Relaxed point defects in Sb4AsTe7 (P-3m1)

Each is one defect in a periodic cell, named by the atoms that it adds and removes. Nearby atoms may have rearranged, and its site needn't be the most stable one. Unless it was free, the lattice is the bulk crystal's, which may come from another functional.

One Te vacancy (As7Sb28Te48), relaxed in r2SCAN+rVV10:
83
Lattice="8.6579 7.498 0 -10.8224 3.749 0 -15.1514 3.749 23.265" pbc="T T T"
As -2.164 3.646 0.019
As -6.593 3.76 0.013
As -4.233 7.567 0.034
As 2.392 3.71 0.169
As -0.123 7.312 0.16
As 4.233 7.678 0.172
Te -2.189 1.238 1.56
Te -8.663 5.012 1.563
Te -4.332 4.988 1.612
Te -2.159 8.735 1.553
Te -0.032 4.842 1.695
Te -6.348 8.795 1.703
Te 2.05 8.833 1.687
Sb -4.358 2.515 3.496
Sb -2.147 6.211 3.497
Sb 2.169 6.243 3.517
Sb -6.46 6.276 3.497
Sb -10.821 6.103 3.807
Sb -4.207 10.065 3.82
Sb -0.124 10.083 3.839
Te -6.497 3.713 5.175
Te -2.146 3.763 5.166
Te -8.706 7.503 5.162
Te -4.36 7.51 5.171
Te 0.026 7.534 5.166
Te -6.479 11.195 5.165
Te -12.954 4.985 7.967
Te -8.688 4.984 7.964
Te -4.33 5.001 7.992
Te -6.499 8.749 7.992
Te 2.168 8.744 7.992
Te -10.822 8.756 7.989
Te -2.167 8.788 7.962
Sb -8.669 2.509 9.651
Sb -15.143 6.246 9.664
Sb -10.824 6.24 9.653
Sb -6.502 6.248 9.662
Sb -2.163 6.259 9.656
Sb -8.657 10.002 9.68
Sb -4.321 10.005 9.656
Te -6.484 3.745 11.608
Te -10.823 3.753 11.614
Te -12.985 7.512 11.607
Te -8.655 7.495 11.621
Te -4.341 7.499 11.609
Te -10.827 11.251 11.618
Te -6.491 11.254 11.615
Sb -12.988 4.999 13.581
Sb -8.657 5.004 13.577
Sb -6.495 8.744 13.569
Sb -2.159 8.747 13.575
Sb -15.15 8.75 13.558
Sb -10.824 8.76 13.567
Sb -8.651 12.496 13.569
Te -12.988 9.999 15.248
Te -8.659 10.004 15.25
Te -19.479 6.244 15.254
Te -15.153 6.252 15.256
Te -10.821 6.252 15.256
Te -6.491 6.254 15.256
Te -4.329 10.002 15.255
Te -21.625 7.473 18.072
Te -17.303 7.531 18.078
Te -13 7.489 18.113
Te -8.678 7.512 18.085
Te -10.807 11.24 18.121
Te -15.157 11.263 18.113
Te -6.492 11.255 18.101
Sb -19.485 8.73 19.7
Sb -17.285 5.007 19.788
Sb -12.988 4.967 19.78
Sb -15.127 8.748 19.772
Sb -10.847 8.764 19.785
Sb -6.539 8.758 19.772
Sb -12.999 12.462 19.763
Te -15.123 6.238 21.682
Te -19.473 6.279 21.694
Te -21.623 9.985 21.697
Te -17.335 9.987 21.698
Te -12.987 9.996 21.73
Te -8.668 10.03 21.684
Te -15.159 13.738 21.694
As -15.149 3.759 23.257
